Relaxed structures from a DFT study of an interstitial O2 molecule in amorphous InGaZnO4

They can include metastable forms and reference structures, such as a clean host or a free molecule. Learned potentials proposed many of the starting structures, and made any amorphous part.

A periodic cell (Ga24In24O98Zn24, net moment 2 μB), relaxed in r2SCAN:
170
Lattice="12.9591 0 0 0 12.9591 0 0 0 12.9591" pbc="T T T"
O 7.572 0.452 0.163
Zn 1.183 10.207 0.222
O 10.434 0.646 0.258
O 3.337 5.815 0.316
In 5.373 6.223 0.409
In 10.238 2.678 0.616
Zn 11.285 9.83 0.57
Zn 8.752 8.325 0.811
In 12.008 6.947 0.977
O 0.463 0.978 1.154
O 7.658 6.812 1.209
O 2.777 9.707 1.169
Zn 11.858 12.762 1.151
O 9.62 4.538 1.281
O 12.649 10.998 1.325
O 6.611 2.58 1.518
In 2.501 4.37 1.616
O 10.463 8.361 1.573
In 4.354 11.044 1.609
O 6.093 9.611 1.679
O 8.957 11.424 1.711
O 3.493 12.918 1.736
Ga 7.086 0.857 1.908
O 3.953 2.962 2.076
O 0.807 7.042 2.242
Zn 1.633 12.678 2.154
O 5.59 5.385 2.275
Ga 7.351 10.831 2.344
O 0.609 4 2.462
O 6.18 12.297 2.467
O 10.939 2.537 2.64
Ga 5.599 3.583 2.689
In 2.269 8.389 2.657
Ga 3.653 1.375 2.906
O 11.465 6.037 2.969
Ga 7.643 6.315 3.006
O 8.488 0.995 3.099
In 12.885 2.081 3.107
O 4.143 7.713 3.058
Zn 9.841 12.516 3.219
O 11.725 12.612 3.188
In 10.165 4.361 3.334
Ga 0.353 5.617 3.308
Ga 12.565 10.947 3.273
O 1.423 11.2 3.354
O 1.903 1.302 3.534
O 2.826 5.269 3.57
Zn 10.608 7.89 3.647
O 8.116 4.636 3.67
O 4.222 10.719 3.825
Ga 4.572 6.036 3.858
In 5.509 9.03 3.92
O 11.864 9.425 3.979
O 7.4 10.005 3.953
O 5.066 1.351 4.107
O 6.324 6.984 4.151
O 8.805 7.34 4.151
Zn 5.137 12.361 4.443
O 5.354 4.145 4.484
O 1.92 8.871 4.677
Ga 2.441 10.821 4.926
In 8.059 1.082 5.065
O 0.513 5.513 5.126
O 12.923 1.775 5.194
O 9.44 12.102 5.167
Zn 7.166 4.513 5.323
O 10.839 4.1 5.397
O 3.046 12.632 5.388
Ga 1.742 1.179 5.478
Zn 8.123 10.707 5.538
In 2.41 4.771 5.631
O 11.289 7.269 5.624
Ga 7.489 7.678 5.573
O 4.027 6.284 5.747
O 6.753 12.458 5.696
In 12.882 8.952 5.79
In 4.875 2.57 5.937
O 2.76 2.726 5.901
O 0.625 10.962 5.927
O 7.079 2.658 6.037
Ga 11.823 5.525 5.972
O 5.983 8.788 6.042
Zn 11.447 2.367 6.243
In 3.024 8.092 6.366
O 8.657 8.974 6.486
O 9.588 1.507 6.561
O 7.11 6.043 6.587
O 3.356 10.171 6.581
Ga 10.235 8.053 6.933
Ga 9.941 12.609 6.871
O 1.138 7.949 7.19
O 1.389 0.393 7.289
O 11.384 9.437 7.29
O 4.778 1.009 7.417
Ga 5.342 6.028 7.371
Ga 0.146 11.916 7.368
In 3.387 12.166 7.439
O 4.839 4.204 7.534
Ga 6.359 12.8 7.474
Zn 8.142 2.459 7.695
O 2.091 5.108 7.735
O 11.537 12.808 7.669
O 12.175 5.503 7.76
O 4.299 7.485 8.018
In 5.369 9.426 7.998
O 8.709 11.749 7.966
O 5.327 11.462 8.057
O 12.458 2.492 8.169
O 9.633 6.887 8.196
Zn 8.595 9.822 8.373
Zn 8.092 5.745 8.458
O 7.164 1.012 8.622
Zn 1.402 1.754 8.678
Ga 3.368 4.229 8.694
In 0.838 6.577 8.674
O 8.39 3.881 8.875
Ga 12.189 4.112 8.917
Zn 11.887 9.574 9.149
O 0.119 11.097 9.082
O 6.249 6.119 9.165
O 7.057 9.113 9.21
Zn 11.633 1.027 9.285
O 3.016 2.54 9.302
O 2.731 12.356 9.4
In 4.964 1.573 9.5
Zn 8.536 0.037 9.604
O 9.872 1.456 9.823
O 12.299 7.739 9.832
O 9.949 9.329 9.845
O 4.155 9.475 9.809
O 10.813 4.453 10.127
Ga 9.395 3.2 10.249
O 0.458 4.705 10.191
O 3.873 5.208 10.229
In 10.332 7.064 10.177
In 4.041 7.445 10.156
Ga 1.124 12.066 10.269
Zn 5.924 4.688 10.426
O 1.997 7.121 10.441
Zn 7.046 7.654 10.436
O 0.355 0.846 10.452
O 5.202 12.841 10.584
O 5.95 2.817 10.758
O 8.475 6.443 10.808
In 3.885 11.233 10.809
O 8.241 11.853 11.143
Ga 9.07 10.17 11.212
Zn 0.491 7.736 11.451
In 2.193 5.19 11.585
Ga 12.037 4.861 11.656
O 1.856 11.228 11.7
O 5.457 7.65 11.793
Zn 6.42 12.45 11.919
O 8.796 3.253 11.986
O 3.027 0.905 12.1
O 10.765 6.231 12.219
O 7.966 9.104 12.224
In 0.639 1.99 12.292
O 6.562 4.891 12.329
O 10.322 10.929 12.332
O 11.894 3.16 12.355
O 3.962 1.556 12.496
Zn 6.815 2.877 12.493
O 0.358 5.933 12.534
O 5.131 11.023 12.54
O 2.008 3.431 12.669
In 8.635 5.42 12.655
Zn 6.036 9.318 12.656
O 12.814 8.737 12.875
Ga 9.152 12.331 12.941

A periodic cell (Ga24In24O98Zn24, net moment 2 μB), relaxed in HSE06:
170
Lattice="12.9591 0 0 0 12.9591 0 0 0 12.9591" pbc="T T T"
O 7.551 0.456 0.162
Zn 1.195 10.2 0.215
O 10.415 0.649 0.282
O 3.345 5.787 0.294
In 5.372 6.195 0.381
Zn 11.309 9.833 0.55
In 10.253 2.678 0.608
Zn 8.767 8.312 0.806
In 12.03 6.957 0.966
O 0.452 0.989 1.164
O 7.678 6.8 1.21
O 2.763 9.713 1.205
Zn 11.851 12.768 1.173
O 9.611 4.514 1.271
O 12.664 10.999 1.323
O 6.599 2.584 1.522
In 2.514 4.371 1.605
O 10.489 8.357 1.552
In 4.339 11.044 1.613
O 6.061 9.628 1.686
O 8.916 11.431 1.711
O 3.48 12.908 1.758
Ga 7.086 0.866 1.908
O 3.941 2.96 2.08
O 0.812 7.058 2.246
Zn 1.621 12.685 2.183
O 5.564 5.396 2.257
Ga 7.316 10.843 2.345
O 0.634 4.013 2.451
O 6.166 12.317 2.464
O 10.97 2.557 2.623
Ga 5.582 3.598 2.671
In 2.268 8.396 2.682
Ga 3.648 1.375 2.911
O 11.476 6.03 2.946
Ga 7.66 6.341 3.009
O 8.471 0.996 3.118
In 12.906 2.117 3.107
O 4.129 7.732 3.101
Zn 9.81 12.497 3.226
O 11.69 12.574 3.185
In 10.18 4.362 3.315
Ga 0.363 5.623 3.296
Ga 12.554 10.933 3.264
O 1.4 11.213 3.385
O 1.901 1.313 3.539
O 2.837 5.266 3.565
Zn 10.624 7.885 3.641
O 8.152 4.676 3.673
O 4.216 10.725 3.832
Ga 4.572 6.046 3.854
In 5.496 9.041 3.937
O 11.874 9.418 3.995
O 7.368 10.025 3.954
O 5.039 1.349 4.124
O 6.325 6.991 4.138
O 8.8 7.385 4.141
Zn 5.143 12.362 4.436
O 5.361 4.144 4.468
O 1.914 8.876 4.69
Ga 2.43 10.821 4.939
In 8.053 1.075 5.075
O 0.523 5.499 5.109
O 12.929 1.777 5.18
O 9.429 12.09 5.177
Zn 7.166 4.506 5.298
O 10.858 4.1 5.374
O 3.025 12.63 5.407
Ga 1.744 1.189 5.484
Zn 8.134 10.685 5.535
In 2.419 4.782 5.623
O 11.289 7.253 5.626
Ga 7.486 7.683 5.565
O 4.02 6.297 5.746
O 6.751 12.474 5.703
In 12.883 8.959 5.804
In 4.873 2.574 5.931
O 2.766 2.742 5.887
O 7.074 2.655 6.029
Ga 11.84 5.517 5.96
O 5.99 8.789 6.045
O 0.636 10.947 5.973
Zn 11.449 2.363 6.231
In 3.021 8.095 6.374
O 9.581 1.496 6.549
O 8.664 8.958 6.493
O 7.11 6.045 6.569
O 3.356 10.162 6.583
Ga 10.239 8.031 6.933
Ga 9.94 12.605 6.871
O 1.14 7.931 7.18
O 1.387 0.406 7.296
O 11.387 9.407 7.297
O 4.77 1.021 7.426
Ga 5.351 6.034 7.364
Ga 0.15 11.931 7.383
In 3.381 12.157 7.437
O 4.835 4.218 7.518
Ga 6.33 12.813 7.467
O 11.542 12.825 7.647
Zn 8.131 2.442 7.694
O 2.095 5.113 7.726
O 12.185 5.492 7.749
O 4.314 7.487 8.019
In 5.374 9.427 7.999
O 5.316 11.458 8.029
O 8.75 11.73 7.983
O 12.46 2.499 8.181
O 9.635 6.889 8.215
Zn 8.104 5.722 8.419
Zn 8.604 9.805 8.384
O 7.167 0.99 8.614
Zn 1.406 1.758 8.692
Ga 3.373 4.238 8.681
In 0.835 6.571 8.664
O 8.421 3.868 8.859
Ga 12.192 4.117 8.919
O 6.277 6.102 9.15
O 0.088 11.122 9.1
O 7.051 9.108 9.205
Zn 11.877 9.574 9.152
Zn 11.638 1.027 9.281
O 3.028 2.551 9.292
O 2.72 12.326 9.386
In 4.953 1.566 9.507
Zn 8.546 0.022 9.597
O 9.878 1.447 9.829
O 12.29 7.728 9.823
O 4.163 9.472 9.808
O 9.943 9.326 9.875
O 10.823 4.439 10.13
In 4.026 7.453 10.15
Ga 9.407 3.191 10.243
O 0.458 4.716 10.188
O 3.87 5.217 10.217
In 10.326 7.075 10.19
Ga 1.124 12.068 10.275
Zn 5.917 4.683 10.42
O 1.996 7.111 10.423
Zn 7.036 7.63 10.414
O 0.369 0.849 10.474
O 5.179 12.836 10.581
O 5.952 2.81 10.738
In 3.878 11.223 10.802
O 8.489 6.475 10.856
Ga 9.063 10.174 11.234
O 8.237 11.854 11.153
Zn 0.48 7.711 11.434
In 2.194 5.183 11.573
Ga 12.042 4.863 11.655
O 1.867 11.221 11.69
O 5.441 7.637 11.787
Zn 6.406 12.43 11.915
O 8.807 3.252 11.976
O 3.073 0.935 12.145
O 10.785 6.228 12.217
In 0.63 1.994 12.309
O 6.573 4.884 12.32
O 7.959 9.129 12.254
O 10.31 10.937 12.348
O 11.899 3.164 12.355
O 3.991 1.572 12.548
Zn 6.831 2.867 12.476
O 0.368 5.929 12.531
O 5.108 11.013 12.537
O 1.995 3.433 12.657
In 8.64 5.408 12.659
Zn 6.027 9.309 12.662
O 12.829 8.734 12.856
Ga 9.135 12.337 12.95

A periodic cell (Ga24In24O98Zn24, charge -1, net moment 1 μB), relaxed in r2SCAN:
170
Lattice="12.9591 0 0 0 12.9591 0 0 0 12.9591" pbc="T T T"
Ga 9.136 12.279 -0.001
O 7.541 0.385 0.172
Zn 1.155 10.171 0.198
O 10.417 0.595 0.262
O 3.341 5.849 0.328
In 5.387 6.162 0.391
In 10.292 2.636 0.558
Zn 11.276 9.796 0.619
Zn 8.737 8.257 0.797
In 11.99 6.899 0.955
O 0.475 0.96 1.133
Zn 11.869 12.746 1.14
O 9.622 4.473 1.247
O 7.646 6.741 1.183
O 2.769 9.72 1.153
O 12.656 10.979 1.312
O 6.601 2.544 1.525
In 2.515 4.364 1.614
O 10.435 8.309 1.571
In 4.377 11.034 1.629
O 6.123 9.581 1.71
O 8.958 11.404 1.747
O 3.564 12.919 1.799
Ga 7.09 0.825 1.918
O 3.965 2.958 2.092
Zn 1.679 12.684 2.091
O 0.797 7.009 2.225
O 5.61 5.357 2.277
Ga 7.367 10.805 2.401
O 0.618 3.976 2.462
O 6.198 12.272 2.524
O 10.95 2.498 2.599
In 2.266 8.359 2.617
Ga 5.612 3.556 2.717
Ga 3.673 1.384 2.946
O 11.445 5.989 2.94
Ga 7.612 6.27 2.992
O 4.141 7.695 3.039
O 8.475 0.997 3.127
In 12.894 2.056 3.08
Zn 9.836 12.521 3.247
O 11.721 12.59 3.181
In 10.144 4.302 3.303
Ga 0.331 5.589 3.29
Ga 12.586 10.942 3.282
O 1.446 11.209 3.302
O 1.909 1.3 3.524
O 2.828 5.262 3.56
Zn 10.586 7.855 3.621
O 8.095 4.593 3.663
O 4.217 10.697 3.834
Ga 4.568 6.019 3.856
In 5.494 9.008 3.928
O 11.867 9.388 3.921
O 7.378 9.989 4.016
O 8.781 7.303 4.125
O 5.071 1.355 4.169
O 6.31 6.963 4.15
O 5.332 4.136 4.504
Zn 5.116 12.348 4.489
O 1.901 8.842 4.637
Ga 2.42 10.809 4.884
In 7.984 1.05 5.088
O 0.5 5.489 5.106
O 12.918 1.76 5.173
O 9.373 12.077 5.166
Zn 7.146 4.491 5.327
O 10.824 4.06 5.361
O 3.045 12.625 5.374
Ga 1.738 1.168 5.456
In 2.406 4.763 5.608
O 11.262 7.221 5.582
Ga 7.474 7.655 5.565
Zn 8.025 10.724 5.629
O 4.011 6.289 5.737
In 12.864 8.915 5.742
O 0.527 10.968 5.787
O 6.685 12.479 5.786
O 2.741 2.718 5.904
Ga 11.807 5.48 5.941
In 4.853 2.548 6.023
O 7.042 2.655 6.065
O 5.953 8.755 6.056
Zn 11.416 2.31 6.214
In 3.005 8.09 6.36
O 9.564 1.492 6.526
O 8.639 8.92 6.477
O 7.091 6.023 6.593
O 3.223 10.171 6.559
Ga 10.216 7.989 6.904
Ga 9.91 12.593 6.856
O 1.109 7.935 7.166
O 1.37 0.351 7.252
O 11.367 9.37 7.252
Ga 0.097 11.9 7.258
Ga 5.322 6.017 7.369
In 3.341 12.134 7.437
O 4.775 4.211 7.529
O 4.667 1.041 7.593
O 11.535 12.849 7.583
Ga 6.218 12.88 7.588
Zn 8.135 2.435 7.701
O 2.061 5.135 7.695
O 12.139 5.485 7.734
O 5.277 11.401 7.928
O 4.287 7.477 8.017
In 5.412 9.386 8.037
O 8.837 11.625 7.996
O 12.38 2.477 8.144
O 9.62 6.847 8.197
Zn 8.649 9.733 8.38
Zn 8.069 5.718 8.493
O 7.309 0.933 8.569
Zn 1.249 1.722 8.619
Ga 3.301 4.235 8.673
In 0.809 6.564 8.661
O 8.339 3.845 8.91
Ga 12.152 4.099 8.898
O 0.109 11.049 8.932
Zn 11.896 9.526 9.099
O 6.212 6.056 9.18
O 7.1 9.041 9.215
Zn 11.605 0.957 9.282
O 2.77 2.607 9.304
O 2.739 12.368 9.425
Zn 8.562 12.894 9.593
O 9.869 1.397 9.843
O 12.297 7.711 9.82
O 4.216 9.442 9.837
In 4.414 1.416 9.869
O 9.98 9.267 9.873
O 10.79 4.4 10.127
O 0.435 4.713 10.149
Ga 9.38 3.134 10.243
O 3.835 5.182 10.214
In 10.336 7.02 10.18
In 4.042 7.414 10.158
Ga 1.087 11.96 10.189
O 0.292 0.718 10.399
Zn 5.861 4.554 10.381
O 1.991 7.119 10.429
Zn 7.035 7.598 10.465
O 5.283 12.648 10.451
O 5.725 2.696 10.82
O 8.472 6.385 10.788
In 3.825 11.16 10.884
Ga 9.08 10.114 11.223
O 8.25 11.792 11.156
Zn 0.499 7.773 11.434
O 1.681 10.741 11.404
Ga 12.056 4.803 11.641
In 2.184 5.21 11.594
O 2.823 1.09 11.687
O 5.462 7.612 11.8
Zn 6.411 12.399 11.895
O 8.764 3.176 11.975
In 0.793 1.924 12.241
O 10.753 6.16 12.206
O 7.962 9.034 12.209
O 11.974 3.08 12.308
O 6.545 4.822 12.281
O 2.825 12.847 12.255
O 10.305 10.871 12.368
Zn 6.737 2.806 12.479
O 0.344 5.922 12.506
In 8.619 5.338 12.624
O 5.143 10.967 12.57
O 2.014 3.488 12.697
Zn 6.045 9.272 12.685
O 12.774 8.68 12.898

A periodic cell (Ga24In24O98Zn24, charge -1, net moment 1 μB), relaxed in HSE06:
170
Lattice="12.9591 0 0 0 12.9591 0 0 0 12.9591" pbc="T T T"
Ga 9.118 12.289 0.007
O 7.519 0.391 0.173
Zn 1.164 10.156 0.192
O 10.398 0.599 0.287
O 3.355 5.828 0.31
In 5.391 6.144 0.372
In 10.312 2.637 0.55
Zn 11.293 9.799 0.593
Zn 8.746 8.251 0.794
In 12.008 6.907 0.946
O 0.468 0.968 1.145
O 9.621 4.452 1.239
O 7.665 6.732 1.188
O 2.751 9.718 1.192
Zn 11.863 12.754 1.162
O 12.665 10.979 1.306
O 6.593 2.547 1.533
In 2.528 4.369 1.606
O 10.456 8.306 1.552
In 4.354 11.03 1.631
O 6.083 9.597 1.711
O 8.914 11.406 1.742
O 3.544 12.905 1.814
Ga 7.088 0.832 1.922
O 3.957 2.954 2.079
Zn 1.663 12.689 2.13
O 0.802 7.023 2.23
O 5.592 5.369 2.263
Ga 7.324 10.816 2.394
O 0.643 3.993 2.455
O 6.179 12.289 2.52
O 10.983 2.517 2.584
In 2.265 8.363 2.649
Ga 5.594 3.57 2.698
Ga 3.67 1.383 2.937
O 11.455 5.984 2.919
Ga 7.629 6.293 2.997
O 8.457 0.989 3.146
In 12.918 2.095 3.08
O 4.128 7.708 3.081
O 11.682 12.546 3.176
In 10.16 4.302 3.287
Ga 0.338 5.598 3.281
Ga 12.571 10.922 3.265
O 1.417 11.217 3.339
Zn 9.802 12.491 3.254
O 1.913 1.312 3.528
O 2.843 5.256 3.557
Zn 10.597 7.852 3.616
O 8.133 4.631 3.667
O 4.207 10.697 3.839
Ga 4.572 6.026 3.855
In 5.48 9.017 3.946
O 11.875 9.38 3.943
O 7.35 9.999 4.005
O 6.312 6.968 4.14
O 8.776 7.344 4.118
O 5.042 1.355 4.176
O 5.34 4.135 4.486
Zn 5.108 12.35 4.483
O 1.895 8.844 4.654
Ga 2.408 10.806 4.904
In 7.979 1.038 5.099
O 0.511 5.479 5.092
O 12.926 1.758 5.157
O 9.364 12.061 5.18
O 10.847 4.056 5.341
Zn 7.148 4.482 5.305
O 3.03 12.619 5.391
Ga 1.743 1.176 5.46
In 2.414 4.772 5.602
O 11.263 7.204 5.586
Ga 7.47 7.657 5.56
Zn 8.038 10.695 5.614
O 4.005 6.299 5.739
In 12.864 8.921 5.761
O 0.548 10.946 5.846
O 6.68 12.485 5.785
O 2.747 2.732 5.89
Ga 11.824 5.471 5.933
In 4.851 2.55 6.012
O 7.037 2.648 6.055
O 5.964 8.761 6.058
Zn 11.422 2.303 6.206
In 3.002 8.089 6.37
O 9.559 1.478 6.514
O 8.646 8.905 6.485
O 7.092 6.023 6.576
O 3.237 10.159 6.564
Ga 10.22 7.968 6.905
Ga 9.908 12.587 6.86
O 1.112 7.921 7.163
O 1.37 0.361 7.256
O 11.367 9.342 7.26
Ga 0.103 11.913 7.281
Ga 5.331 6.02 7.367
In 3.341 12.128 7.436
O 4.775 4.221 7.515
O 4.669 1.045 7.586
Ga 6.207 12.879 7.576
O 11.537 12.861 7.564
Zn 8.125 2.417 7.697
O 2.066 5.14 7.687
O 12.151 5.471 7.725
O 5.271 11.401 7.923
O 4.303 7.479 8.02
In 5.41 9.391 8.037
O 8.867 11.615 8.015
O 12.39 2.48 8.155
O 9.623 6.848 8.215
Zn 8.65 9.722 8.388
Zn 8.083 5.693 8.455
O 7.308 0.911 8.561
Zn 1.262 1.718 8.639
Ga 3.307 4.245 8.661
In 0.805 6.558 8.653
O 8.381 3.832 8.889
Ga 12.159 4.1 8.901
O 0.068 11.074 8.961
Zn 11.877 9.528 9.106
O 6.242 6.039 9.165
O 7.088 9.038 9.209
Zn 11.613 0.958 9.278
O 2.8 2.61 9.285
O 2.722 12.34 9.407
Zn 8.571 12.888 9.593
O 9.877 1.39 9.849
O 12.284 7.7 9.811
O 4.217 9.444 9.835
In 4.44 1.434 9.855
O 9.966 9.265 9.901
O 10.806 4.385 10.132
O 0.44 4.72 10.147
Ga 9.396 3.127 10.238
O 3.836 5.195 10.202
In 10.329 7.028 10.193
In 4.022 7.43 10.153
Ga 1.083 11.961 10.201
O 0.302 0.723 10.418
Zn 5.857 4.562 10.388
O 1.989 7.109 10.413
Zn 7.025 7.577 10.443
O 5.256 12.66 10.459
O 5.736 2.7 10.812
O 8.486 6.413 10.836
In 3.817 11.165 10.869
Ga 9.066 10.121 11.242
O 8.239 11.797 11.168
Zn 0.482 7.743 11.419
O 1.698 10.756 11.412
Ga 12.066 4.802 11.64
In 2.19 5.208 11.586
O 2.828 1.114 11.67
O 5.448 7.599 11.792
Zn 6.393 12.379 11.897
O 8.78 3.18 11.967
O 10.775 6.154 12.204
O 7.95 9.061 12.237
O 2.84 12.896 12.23
In 0.798 1.928 12.261
O 11.988 3.082 12.311
O 6.559 4.819 12.282
O 10.289 10.882 12.379
Zn 6.758 2.801 12.473
O 0.356 5.921 12.502
In 8.629 5.328 12.631
O 5.11 10.96 12.565
O 2.001 3.5 12.695
Zn 6.027 9.268 12.683
O 12.781 8.675 12.881

A periodic cell (Ga24In24O98Zn24, charge -2), relaxed in r2SCAN:
170
Lattice="12.9591 0 0 0 12.9591 0 0 0 12.9591" pbc="T T T"
Ga 9.106 12.29 0.008
O 7.508 0.403 0.146
Zn 1.117 10.32 0.162
O 3.352 5.749 0.309
O 10.38 0.567 0.403
In 5.383 6.13 0.361
Zn 11.306 9.762 0.493
In 10.332 2.62 0.624
In 12.154 6.944 0.832
Zn 8.801 8.267 0.769
Zn 11.978 12.658 0.998
O 9.696 4.504 1.233
O 7.691 6.766 1.172
O 2.699 9.82 1.169
O 0.392 1.068 1.322
O 12.587 10.839 1.439
O 6.604 2.566 1.509
In 2.423 4.28 1.539
O 10.515 8.277 1.508
In 4.336 11.078 1.596
O 3.494 -0.001 1.705
O 6.057 9.596 1.692
O 8.912 11.39 1.719
Ga 7.044 0.834 1.893
O 3.953 2.966 2.065
Zn 1.627 12.72 2.155
O 5.62 5.381 2.259
O 0.806 7.099 2.266
Ga 7.319 10.81 2.356
O 0.603 3.962 2.53
O 6.143 12.275 2.462
In 2.245 8.475 2.645
O 10.885 2.521 2.694
Ga 5.59 3.577 2.676
Ga 3.666 1.383 2.902
O 11.489 6.03 2.961
Ga 7.639 6.302 2.973
O 4.103 7.721 3.037
O 8.433 0.972 3.093
Zn 9.858 12.579 3.135
In 12.838 2.031 3.152
O 11.722 12.614 3.206
In 10.19 4.378 3.318
Ga 0.368 5.625 3.284
Ga 12.535 10.95 3.321
O 1.399 11.259 3.404
O 2.825 5.233 3.523
O 1.953 1.305 3.589
O 8.132 4.631 3.648
Zn 10.659 7.844 3.591
Ga 4.542 6.033 3.807
O 4.195 10.705 3.814
In 5.479 9.018 3.912
O 11.843 9.421 4.04
O 7.369 9.988 3.964
O 5.083 1.346 4.113
O 6.317 6.982 4.116
O 8.814 7.335 4.103
O 5.364 4.135 4.471
Zn 5.07 12.354 4.492
O 1.925 8.887 4.688
Ga 2.438 10.822 4.945
In 8.018 1.046 5.06
O 0.535 5.544 5.117
O 9.404 12.106 5.133
O 12.939 1.764 5.218
Zn 7.177 4.487 5.298
O 10.852 4.097 5.401
O 3.109 12.6 5.43
Ga 1.769 1.187 5.493
Ga 7.497 7.66 5.528
Zn 8.157 10.675 5.519
In 2.416 4.771 5.598
O 11.291 7.239 5.621
O 4.03 6.276 5.702
O 6.709 12.433 5.725
In 12.884 8.946 5.816
In 4.877 2.564 5.949
O 2.777 2.741 5.923
O 7.061 2.642 6.05
Ga 11.853 5.508 5.974
O 5.987 8.758 6.026
O 0.677 10.938 6.001
Zn 11.448 2.357 6.264
In 3.031 8.067 6.364
O 9.534 1.5 6.544
O 8.66 8.933 6.458
O 7.142 6.026 6.565
O 3.41 10.136 6.603
Ga 9.944 12.61 6.827
Ga 10.236 8.012 6.919
O 1.153 7.944 7.204
O 1.437 0.4 7.271
Ga 5.383 6.011 7.349
O 11.335 9.44 7.253
Ga 0.155 11.963 7.382
O 4.738 1.004 7.46
O 4.854 4.207 7.521
In 3.35 12.12 7.503
Ga 6.289 12.808 7.486
O 11.565 12.918 7.517
Zn 8.118 2.415 7.72
O 2.105 5.132 7.72
O 12.177 5.533 7.774
O 4.329 7.439 7.988
In 5.401 9.41 7.972
O 8.795 11.706 7.969
O 12.417 2.545 8.083
O 5.312 11.459 8.149
O 9.672 6.88 8.233
Zn 8.638 9.789 8.349
Zn 8.142 5.731 8.496
O 7.147 0.955 8.65
Zn 1.393 1.711 8.717
Ga 3.37 4.232 8.671
In 0.844 6.579 8.713
O 8.378 3.848 8.898
Ga 12.188 4.117 8.91
Zn 11.819 9.641 9.105
O 12.928 11.19 9.078
Zn 11.648 1.042 9.238
O 6.285 6.088 9.168
O 7.106 9.061 9.167
O 3.013 2.551 9.272
O 2.624 12.233 9.448
In 4.869 1.53 9.579
Zn 8.549 12.932 9.584
O 9.864 1.4 9.768
O 12.374 7.86 9.787
O 4.302 9.382 9.801
O 9.944 9.313 9.861
O 10.831 4.364 10.143
In 4.085 7.367 10.131
O 0.373 0.926 10.217
Ga 9.416 3.135 10.245
O 0.448 4.759 10.187
O 3.882 5.171 10.228
In 10.449 7.069 10.205
Zn 5.947 4.626 10.395
Zn 7.09 7.64 10.446
Ga 1.015 11.967 10.413
O 2.03 7.114 10.467
O 5.96 2.763 10.757
O 8.553 6.459 10.818
In 3.79 11.086 10.798
O 4.952 12.864 10.764
Zn 0.847 8.526 11.088
O 8.171 11.815 11.131
Ga 9.025 10.146 11.204
O 1.771 10.292 11.204
In 2.158 5.175 11.6
Ga 12.102 4.714 11.71
O 5.486 7.585 11.789
Zn 6.336 12.396 11.904
O 8.83 3.179 11.988
O 10.877 6.16 12.148
O 7.942 9.063 12.223
O 0.21 12.158 12.193
In 0.78 1.785 12.274
O 11.957 2.956 12.285
O 6.618 4.84 12.291
O 10.266 10.895 12.338
O 1.639 12.738 12.302
Zn 6.844 2.818 12.48
O 5.08 10.928 12.518
O 2.14 3.286 12.571
In 8.695 5.366 12.621
O 12.819 8.682 12.728
Zn 6.013 9.249 12.685
O 0.416 5.529 12.814
